Relaxed surfaces of SrGe7Co8Ca3GaK (P4/nmm)

Miller indices refer to the conventional cell with roughly a = 3.9 Å, c = 49.5 Å. A slab's termination, or an adsorbate's site, needn't be the most stable one. Unless it was free, the lattice is the bulk crystal's, which may come from another functional.

A (001) slab (6 Ca, 16 Co, 2 Ga, 14 Ge, 2 K and 2 Sr atoms), relaxed in r2SCAN+rVV10:
42
Lattice="3.9495 0 0 0 3.9495 0 0 0 61.9065" pbc="T T F"
Sr 2.962 2.962 7.821
Ge 0.987 0.987 9.197
Co 2.962 0.987 10.451
Co 0.987 2.962 10.451
Ge 2.962 2.962 11.655
Ca 0.987 0.987 13.019
Ge 2.962 2.962 14.37
Co 2.962 0.987 15.526
Co 0.987 2.962 15.526
Ga 0.987 0.987 16.771
Ca 2.962 2.962 18.098
Ge 0.987 0.987 19.448
Co 2.962 0.987 20.672
Co 0.987 2.962 20.672
Ge 2.962 2.962 21.877
Ca 0.987 0.987 23.215
Ge 2.962 2.962 24.565
Co 2.962 0.987 25.748
Co 0.987 2.962 25.748
Ge 0.987 0.987 26.945
K 2.962 2.962 28.781
K 0.987 0.987 33.125
Ge 2.962 2.962 34.962
Co 2.962 0.987 36.158
Co 0.987 2.962 36.158
Ge 0.987 0.987 37.342
Ca 2.962 2.962 38.692
Ge 0.987 0.987 40.03
Co 2.962 0.987 41.235
Co 0.987 2.962 41.235
Ge 2.962 2.962 42.459
Ca 0.987 0.987 43.809
Ga 2.962 2.962 45.136
Co 2.962 0.987 46.38
Co 0.987 2.962 46.38
Ge 0.987 0.987 47.536
Ca 2.962 2.962 48.887
Ge 0.987 0.987 50.252
Co 2.962 0.987 51.456
Co 0.987 2.962 51.456
Ge 2.962 2.962 52.71
Sr 0.987 0.987 54.086

A (001) slab (6 Ca, 16 Co, 2 Ga, 14 Ge, 2 K and 2 Sr atoms), relaxed in r2SCAN+rVV10:
42
Lattice="3.9495 0 0 0 3.9495 0 0 0 61.118" pbc="T T F"
K 0.987 0.987 7.814
Ge 2.962 2.962 9.588
Co 2.962 0.987 10.797
Co 0.987 2.962 10.797
Ge 0.987 0.987 11.979
Ca 2.962 2.962 13.334
Ge 0.987 0.987 14.673
Co 2.962 0.987 15.876
Co 0.987 2.962 15.876
Ge 2.962 2.962 17.101
Ca 0.987 0.987 18.448
Ga 2.962 2.962 19.781
Co 2.962 0.987 21.027
Co 0.987 2.962 21.027
Ge 0.987 0.987 22.184
Ca 2.962 2.962 23.535
Ge 0.987 0.987 24.889
Co 2.962 0.987 26.091
Co 0.987 2.962 26.091
Ge 2.962 2.962 27.319
Sr 0.987 0.987 28.796
Sr 2.962 2.962 32.322
Ge 0.987 0.987 33.799
Co 2.962 0.987 35.027
Co 0.987 2.962 35.027
Ge 2.962 2.962 36.229
Ca 0.987 0.987 37.583
Ge 2.962 2.962 38.934
Co 2.962 0.987 40.091
Co 0.987 2.962 40.091
Ga 0.987 0.987 41.337
Ca 2.962 2.962 42.67
Ge 0.987 0.987 44.017
Co 2.962 0.987 45.242
Co 0.987 2.962 45.242
Ge 2.962 2.962 46.445
Ca 0.987 0.987 47.784
Ge 2.962 2.962 49.139
Co 2.962 0.987 50.321
Co 0.987 2.962 50.321
Ge 0.987 0.987 51.53
K 2.962 2.962 53.304
